Relaxed structures from a DFT study of these cases:
- Zn (P63/mmc)
- pseudomorphic Zn on Cu(111)

They can include metastable forms and reference structures, such as a clean host or a free molecule. Learned potentials proposed many of the starting structures, and made any amorphous part.

Whole layers (Cu8Zn), relaxed in r2SCAN+rVV10 with the first 2 atoms held:
9
Lattice="2.5177 0 0 1.2589 2.1804 0 0 0 36.4" pbc="T T F"
Cu 1.259 0.727 2
Cu 2.518 1.454 4.056
Cu 1.259 2.18 6.107
Cu 1.26 0.726 8.166
Cu 2.519 1.453 10.223
Cu 1.261 2.18 12.282
Cu 1.261 0.726 14.342
Cu 2.52 1.453 16.399
Zn 1.263 2.178 18.627

Whole layers (Cu8Zn), relaxed in r2SCAN+rVV10 with the first 2 atoms held:
9
Lattice="2.5177 0 0 1.2589 2.1804 0 0 0 36.4" pbc="T T F"
Cu 1.259 0.727 2
Cu 2.518 1.454 4.056
Cu 0 0 6.107
Cu 1.259 0.727 8.165
Cu 2.518 1.454 10.221
Cu 0 0 12.28
Cu 1.259 0.727 14.336
Cu 2.518 1.454 16.392
Zn 1.259 0.727 18.616

Whole layers (Cu8Zn), relaxed in PBEsol with the first 2 atoms held:
9
Lattice="2.52 0 0 1.26 2.1824 0 0 0 36.4328" pbc="T T F"
Cu 1.26 0.728 2.002
Cu 2.52 1.455 4.059
Cu 2.52 0 6.111
Cu 1.259 0.728 8.171
Cu 2.519 1.456 10.228
Cu 2.519 0.001 12.288
Cu 1.259 0.728 14.346
Cu 2.519 1.456 16.403
Zn 1.259 0.728 18.623

Whole layers (Cu8Zn), relaxed in rev-vdW-DF2 with the first 2 atoms held:
9
Lattice="2.5511 0 0 1.2755 2.2093 0 0 0 36.8827" pbc="T T F"
Cu 1.276 0.736 2.027
Cu 2.551 1.473 4.109
Cu 2.551 0 6.186
Cu 1.275 0.737 8.271
Cu 2.55 1.473 10.353
Cu 2.55 0 12.439
Cu 1.274 0.737 14.522
Cu 2.55 1.473 16.605
Zn 1.274 0.737 18.875

Whole layers (Cu8Zn), relaxed in RPBE with the first 2 atoms held:
9
Lattice="2.5973 0 0 1.2986 2.2493 0 0 0 37.5502" pbc="T T F"
Cu 1.299 0.75 2.063
Cu 2.597 1.5 4.184
Cu 0 0 6.296
Cu 1.298 0.75 8.418
Cu 2.597 1.5 10.536
Cu 2.597 0 12.659
Cu 1.298 0.75 14.779
Cu 2.597 1.5 16.898
Zn 1.298 0.75 19.21

Whole layers (Cu8Zn2), relaxed in r2SCAN+rVV10 with the first 2 atoms held:
10
Lattice="2.5177 0 0 1.2589 2.1804 0 0 0 36.4" pbc="T T F"
Cu 1.259 0.727 2
Cu 2.518 1.454 4.056
Cu 1.258 2.179 6.107
Cu 1.257 0.724 8.165
Cu 2.515 1.449 10.221
Cu 1.256 2.175 12.279
Cu 1.255 0.72 14.336
Cu 2.514 1.446 16.385
Zn 1.255 0.719 18.545
Zn 2.515 1.447 21.048

Whole layers (Cu8Zn2), relaxed in r2SCAN+rVV10 with the first 2 atoms held:
10
Lattice="2.5177 0 0 1.2589 2.1804 0 0 0 36.4" pbc="T T F"
Cu 1.259 0.727 2
Cu 2.518 1.454 4.056
Cu 0 0 6.108
Cu 1.259 0.726 8.166
Cu 2.518 1.453 10.223
Cu 1.26 2.18 12.282
Cu 1.26 0.726 14.339
Cu 2.519 1.453 16.391
Zn 1.261 0.726 18.559
Zn 1.261 2.179 21.079

Whole layers (Cu8Zn2), relaxed in PBEsol with the first 2 atoms held:
10
Lattice="2.52 0 0 1.26 2.1824 0 0 0 36.4328" pbc="T T F"
Cu 1.26 0.728 2.002
Cu 2.52 1.455 4.059
Cu 2.521 0.002 6.111
Cu 1.262 0.731 8.171
Cu 2.523 1.46 10.229
Cu 2.523 0.007 12.289
Cu 1.264 0.735 14.347
Cu 2.524 1.464 16.398
Zn 1.265 0.737 18.558
Zn 2.525 1.465 21.049

Whole layers (Cu8Zn2), relaxed in rev-vdW-DF2 with the first 2 atoms held:
10
Lattice="2.5511 0 0 1.2755 2.2093 0 0 0 36.8827" pbc="T T F"
Cu 1.276 0.736 2.026
Cu 2.551 1.473 4.109
Cu 0.001 0.001 6.188
Cu 1.277 0.739 8.273
Cu 2.554 1.477 10.356
Cu 0.003 0.005 12.443
Cu 1.279 0.743 14.527
Cu 2.555 1.48 16.603
Zn 1.28 0.744 18.803
Zn 2.555 1.48 21.368

Whole layers (Cu8Zn2), relaxed in RPBE with the first 2 atoms held:
10
Lattice="2.5973 0 0 1.2986 2.2493 0 0 0 37.5502" pbc="T T F"
Cu 1.299 0.75 2.063
Cu 2.597 1.5 4.184
Cu 0.001 0.002 6.297
Cu 1.3 0.753 8.42
Cu 2.6 1.504 10.539
Cu 0.003 0.005 12.664
Cu 1.302 0.756 14.785
Cu 2.601 1.506 16.897
Zn 1.303 0.757 19.136
Zn 2.602 1.507 21.762

Whole layers (Cu8Zn3), relaxed in r2SCAN+rVV10 with the first 2 atoms held:
11
Lattice="2.5177 0 0 1.2589 2.1804 0 0 0 36.4" pbc="T T F"
Cu 1.259 0.727 2
Cu 2.518 1.454 4.056
Cu 2.517 0.001 6.108
Cu 1.257 0.728 8.165
Cu 2.515 1.455 10.221
Cu 2.515 0.002 12.279
Cu 1.255 0.729 14.335
Cu 2.513 1.456 16.38
Zn 1.254 0.73 18.517
Zn 2.513 1.457 20.906
Zn 2.512 0.004 23.4

Whole layers (Cu8Zn3), relaxed in r2SCAN+rVV10 with the first 2 atoms held:
11
Lattice="2.5177 0 0 1.2589 2.1804 0 0 0 36.4" pbc="T T F"
Cu 1.259 0.727 2
Cu 2.518 1.454 4.056
Cu 0.001 0 6.108
Cu 1.26 0.727 8.165
Cu 2.519 1.454 10.221
Cu 0.002 0.001 12.279
Cu 1.261 0.728 14.335
Cu 2.521 1.455 16.381
Zn 1.263 0.73 18.518
Zn 2.524 1.457 20.893
Zn 1.266 0.73 23.361

Whole layers (Cu8Zn3), relaxed in PBEsol with the first 2 atoms held:
11
Lattice="2.52 0 0 1.26 2.1824 0 0 0 36.4328" pbc="T T F"
Cu 1.26 0.728 2.002
Cu 2.52 1.455 4.059
Cu 2.518 0 6.112
Cu 1.257 0.727 8.171
Cu 2.516 1.454 10.229
Cu 3.775 2.181 12.288
Cu 1.254 0.726 14.345
Cu 2.514 1.453 16.393
Zn 1.253 0.724 18.533
Zn 2.513 1.451 20.907
Zn 1.253 0.723 23.361

Whole layers (Cu8Zn3), relaxed in rev-vdW-DF2 with the first 2 atoms held:
11
Lattice="2.5511 0 0 1.2755 2.2093 0 0 0 36.8827" pbc="T T F"
Cu 1.276 0.736 2.026
Cu 2.551 1.473 4.109
Cu 0 0 6.187
Cu 1.276 0.736 8.271
Cu 2.552 1.473 10.354
Cu 0.001 0 12.44
Cu 1.277 0.736 14.521
Cu 2.552 1.473 16.592
Zn 1.277 0.736 18.768
Zn 2.553 1.472 21.222
Zn 1.278 0.736 23.767

Whole layers (Cu8Zn3), relaxed in RPBE with the first 2 atoms held:
11
Lattice="2.5973 0 0 1.2986 2.2493 0 0 0 37.5502" pbc="T T F"
Cu 1.299 0.75 2.063
Cu 2.597 1.5 4.184
Cu 3.894 2.248 6.298
Cu 1.294 0.747 8.419
Cu 2.59 1.496 10.538
Cu 3.887 2.244 12.662
Cu 1.287 0.743 14.781
Cu 2.584 1.492 16.888
Zn 1.285 0.742 19.102
Zn 2.582 1.491 21.613
Zn 1.286 0.743 24.224

Whole layers (Cu8Zn), relaxed in r2SCAN+rVV10 with the first 2 atoms held:
9
Lattice="2.5177 0 0 1.2589 2.1804 0 0 0 36.4" pbc="T T F"
Cu 1.259 0.727 2
Cu 2.518 1.454 4.056
Cu 0 0 6.107
Cu 1.259 0.727 8.165
Cu 2.518 1.454 10.22
Cu 2.518 0 12.281
Cu 1.259 0.727 14.333
Zn 2.518 1.454 16.469
Cu 0.002 0 18.611

Whole layers (Cu8Zn), relaxed in r2SCAN+rVV10 with the first 2 atoms held:
9
Lattice="2.5177 0 0 1.2589 2.1804 0 0 0 36.4" pbc="T T F"
Cu 1.259 0.727 2
Cu 2.518 1.454 4.056
Cu 0 0 6.107
Cu 1.259 0.727 8.165
Cu 2.518 1.454 10.22
Cu 2.517 0 12.281
Cu 1.259 0.727 14.333
Zn 2.519 1.453 16.474
Cu 1.26 0.726 18.625

Whole layers (Cu8Zn), relaxed in PBEsol with the first 2 atoms held:
9
Lattice="2.52 0 0 1.26 2.1824 0 0 0 36.4328" pbc="T T F"
Cu 1.26 0.728 2.002
Cu 2.52 1.455 4.059
Cu 0.001 0 6.111
Cu 1.261 0.728 8.17
Cu 2.522 1.456 10.226
Cu 0.002 0.001 12.287
Cu 1.263 0.729 14.343
Zn 2.525 1.456 16.479
Cu 0.005 0.001 18.618

Whole layers (Cu8Zn), relaxed in rev-vdW-DF2 with the first 2 atoms held:
9
Lattice="2.5511 0 0 1.2755 2.2093 0 0 0 36.8827" pbc="T T F"
Cu 1.276 0.736 2.027
Cu 2.551 1.473 4.109
Cu 0 0 6.186
Cu 1.275 0.736 8.27
Cu 2.551 1.472 10.351
Cu 1.275 2.209 12.438
Cu 1.275 0.736 14.517
Zn 2.55 1.472 16.689
Cu 3.825 2.209 18.871

Whole layers (Cu8Zn), relaxed in RPBE with the first 2 atoms held:
9
Lattice="2.5973 0 0 1.2986 2.2493 0 0 0 37.5502" pbc="T T F"
Cu 1.299 0.75 2.063
Cu 2.597 1.5 4.184
Cu 2.597 0 6.295
Cu 1.298 0.75 8.415
Cu 2.596 1.499 10.531
Cu 2.596 0 12.655
Cu 1.297 0.75 14.77
Zn 2.595 1.499 16.978
Cu 3.893 2.249 19.194
